Relaxed structures: Fm-3m BaS(100) on P-3m1 CaMg2N2(0001)

5 cells of BaS(100) on 9 of CaMg2N2(0001), with [001] along [1-100]; the film is strained by −0.7% and −4.5% in the plane and +1.2% along its normal. The learned potential PET-MAD placed the film on the substrate, for up to three pairs of terminations. DFT then relaxed up to 6 Å on each side of the interface, with the rest of the substrate held and the rest of the film rigid, and the same atoms of each slab alone.

The interface (30 Ba, 27 Ca, 54 Mg, 54 N and 30 S atoms), relaxed in r2SCAN+rVV10:
195
Lattice="0 6.1023 0 -15.8542 -3.0511 0 0 0 50.4" pbc="T T F"
Mg -14.092 -2.032 7.531
Mg -10.569 -2.032 7.531
Mg -12.331 1.019 7.531
Mg -8.808 1.019 7.531
Mg -5.285 1.019 7.531
Mg -1.761 1.019 7.531
Mg -7.046 4.07 7.531
Mg -3.523 4.07 7.531
Mg 0 4.07 7.531
N -12.33 -1.016 8.123
N -8.807 -1.016 8.123
N -5.284 -1.016 8.123
N -14.092 2.035 8.123
N -10.569 2.035 8.123
N -7.046 2.035 8.123
N -3.522 2.035 8.123
N 0.001 2.035 8.123
N -1.761 5.086 8.123
Ca -15.847 -3.047 9.724
Ca -14.086 0.004 9.724
Ca -10.563 0.004 9.724
Ca -7.04 0.004 9.724
Ca -3.517 0.004 9.724
Ca -12.324 3.055 9.724
Ca -8.801 3.055 9.724
Ca -5.278 3.055 9.724
Ca -1.755 3.055 9.724
N -14.092 -2.034 11.35
N -10.568 -2.034 11.35
N -12.33 1.017 11.35
N -8.807 1.017 11.35
N -5.284 1.017 11.35
N -1.761 1.017 11.35
N -7.045 4.068 11.35
N -3.522 4.068 11.35
N 0.001 4.068 11.35
Mg -12.33 -1.017 11.895
Mg -8.807 -1.017 11.895
Mg -5.284 -1.017 11.895
Mg -14.092 2.034 11.895
Mg -10.569 2.034 11.895
Mg -7.046 2.034 11.895
Mg -3.522 2.034 11.895
Mg 0.001 2.034 11.895
Mg -1.761 5.085 11.895
Mg -14.093 -2.034 13.585
Mg -10.569 -2.034 13.585
Mg -12.331 1.017 13.585
Mg -8.808 1.017 13.585
Mg -5.285 1.017 13.585
Mg -1.762 1.017 13.585
Mg -7.046 4.068 13.585
Mg -3.523 4.068 13.585
Mg 0 4.068 13.585
N -12.331 -1.017 14.143
N -8.808 -1.017 14.143
N -5.285 -1.017 14.143
N -14.093 2.034 14.143
N -10.569 2.034 14.143
N -7.046 2.034 14.143
N -3.523 2.034 14.143
N 0 2.034 14.143
N -1.762 5.085 14.143
Ca -14.093 0 15.759
Ca -10.569 0 15.759
Ca -7.046 0 15.759
Ca -3.523 0 15.759
Ca 0 0 15.759
Ca -12.331 3.051 15.759
Ca -8.808 3.051 15.759
Ca -5.285 3.051 15.759
Ca -1.762 3.051 15.759
N -14.093 -2.034 17.376
N -10.569 -2.034 17.376
N -12.331 1.017 17.376
N -8.808 1.017 17.376
N -5.285 1.017 17.376
N -1.762 1.017 17.376
N -7.046 4.068 17.376
N -3.523 4.068 17.376
N 0 4.068 17.376
Mg -12.331 -1.017 17.934
Mg -8.808 -1.017 17.934
Mg -5.285 -1.017 17.934
Mg -14.093 2.034 17.934
Mg -10.569 2.034 17.934
Mg -7.046 2.034 17.934
Mg -3.523 2.034 17.934
Mg 0 2.034 17.934
Mg -1.762 5.085 17.934
Mg -14.104 -2.056 19.631
Mg -10.547 -2.024 19.634
Mg -12.319 0.995 19.632
Mg -8.815 1.046 19.628
Mg -5.285 0.993 19.628
Mg -1.755 1.046 19.628
Mg -7.07 4.06 19.635
Mg -3.498 4.061 19.635
Mg -0.023 4.077 19.635
N -12.325 -1.034 20.173
N -8.812 -0.995 20.218
N -14.098 2.017 20.173
N -10.563 2.04 20.201
N -7.054 2.028 20.177
N -3.516 2.029 20.177
N -0.006 2.039 20.201
N -5.285 5.066 20.166
N -1.757 5.108 20.218
Ca -14.126 -0.03 21.706
Ca -12.298 3.022 21.708
Ca -5.284 3.014 21.683
Ca -7.08 0.005 21.761
Ca -3.489 0.006 21.764
Ca -10.524 0.027 21.855
Ca -0.046 0.027 21.852
Ca -8.827 3.092 21.963
Ca -1.744 3.092 21.966
N -5.285 0.999 23.103
N -14.087 -2.052 23.2
N -12.338 0.999 23.203
N -7.026 4.069 23.357
N -3.544 4.07 23.362
N -10.593 -2.009 23.539
N -15.831 1.042 23.534
Mg -5.286 -0.985 23.711
Mg -12.405 -1.003 23.766
N -8.782 1.085 23.771
N -1.787 1.086 23.773
Mg -14.022 2.049 23.763
Mg -6.866 2.042 23.969
Mg -3.706 2.042 23.976
Mg -15.688 -1.026 24.155
Mg -8.739 -1.036 24.246
Mg -10.734 2.025 24.158
Mg -1.828 5.067 24.248
S -5.275 1.712 26.612
S -14.804 -1.325 26.803
S -11.603 1.725 26.807
Ba -8.492 1.67 26.755
Ba -2.062 1.671 26.755
Ba -11.561 -1.36 26.853
S -8.451 -1.354 26.914
Ba -14.844 1.691 26.855
Ba -5.275 4.719 26.882
S -2.102 4.749 26.916
Ba -14.805 -1.367 30.027
S -11.629 -1.368 30.027
S -14.777 1.683 30.027
Ba -11.602 1.684 30.028
S -8.432 1.675 30.043
Ba -5.276 1.678 29.997
S -2.12 1.675 30.044
S -5.276 4.728 30.013
Ba -8.455 -1.374 30.053
Ba -2.098 4.728 30.053
S -14.789 -1.372 33.258
Ba -11.618 -1.372 33.258
S -8.447 -1.372 33.258
Ba -14.789 1.679 33.258
S -11.618 1.679 33.258
Ba -8.447 1.679 33.258
S -5.277 1.679 33.258
Ba -2.106 1.679 33.258
Ba -5.277 4.731 33.258
S -2.106 4.73 33.258
Ba -14.789 -1.372 36.489
S -11.618 -1.372 36.489
Ba -8.447 -1.372 36.489
S -14.789 1.679 36.489
Ba -11.618 1.679 36.489
S -8.447 1.679 36.489
Ba -5.277 1.679 36.489
S -2.106 1.679 36.489
S -5.277 4.731 36.489
Ba -2.106 4.73 36.489
S -14.788 -1.367 39.733
Ba -11.613 -1.369 39.724
S -8.446 -1.367 39.733
Ba -14.783 1.682 39.724
S -11.617 1.684 39.733
Ba -8.442 1.682 39.724
S -5.275 1.684 39.733
Ba -2.1 1.682 39.724
Ba -5.271 4.733 39.724
S -2.104 4.735 39.733
Ba -14.784 -1.374 42.908
S -11.613 -1.372 42.885
Ba -8.443 -1.374 42.908
S -14.784 1.679 42.885
Ba -11.613 1.677 42.908
S -8.442 1.679 42.885
Ba -5.272 1.677 42.908
S -2.1 1.679 42.885
S -5.271 4.731 42.885
Ba -2.101 4.729 42.908

The strained slab of Fm-3m BaS(100) alone (30 Ba and 30 S atoms), relaxed in r2SCAN+rVV10:
60
Lattice="0 6.1023 0 -15.8542 -3.0511 0 0 0 30.24" pbc="T T F"
S -14.787 -1.39 7.107
Ba -11.616 -1.391 7.088
S -8.446 -1.39 7.11
Ba -14.787 1.659 7.087
S -11.617 1.661 7.106
Ba -8.446 1.659 7.094
S -5.273 1.66 7.106
Ba -2.102 1.658 7.084
Ba -5.274 4.709 7.083
S -2.103 4.712 7.106
Ba -14.79 -1.39 10.269
S -11.62 -1.388 10.263
Ba -8.448 -1.39 10.271
S -14.792 1.663 10.264
Ba -11.619 1.661 10.266
S -8.45 1.663 10.262
Ba -5.275 1.661 10.265
S -2.108 1.663 10.259
S -5.278 4.713 10.261
Ba -2.106 4.713 10.268
S -14.791 -1.391 13.506
Ba -11.62 -1.391 13.506
S -8.449 -1.391 13.506
Ba -14.791 1.661 13.506
S -11.62 1.661 13.506
Ba -8.449 1.661 13.506
S -5.279 1.661 13.506
Ba -2.108 1.661 13.506
Ba -5.279 4.712 13.506
S -2.108 4.712 13.506
Ba -14.791 -1.391 16.738
S -11.62 -1.391 16.738
Ba -8.449 -1.391 16.738
S -14.791 1.661 16.738
Ba -11.62 1.661 16.738
S -8.449 1.661 16.738
Ba -5.279 1.661 16.738
S -2.108 1.661 16.738
S -5.279 4.712 16.738
Ba -2.108 4.712 16.738
S -14.79 -1.386 19.982
Ba -11.615 -1.388 19.972
S -8.448 -1.386 19.982
Ba -14.785 1.663 19.972
S -11.619 1.665 19.982
Ba -8.444 1.663 19.972
S -5.277 1.665 19.982
Ba -2.102 1.663 19.972
Ba -5.273 4.714 19.972
S -2.106 4.716 19.982
S -11.615 -1.391 23.133
S -14.786 1.661 23.133
S -8.444 1.661 23.133
S -2.103 1.661 23.133
S -5.273 4.712 23.133
Ba -14.786 -1.393 23.157
Ba -8.445 -1.392 23.157
Ba -11.615 1.659 23.157
Ba -5.274 1.659 23.157
Ba -2.103 4.71 23.157
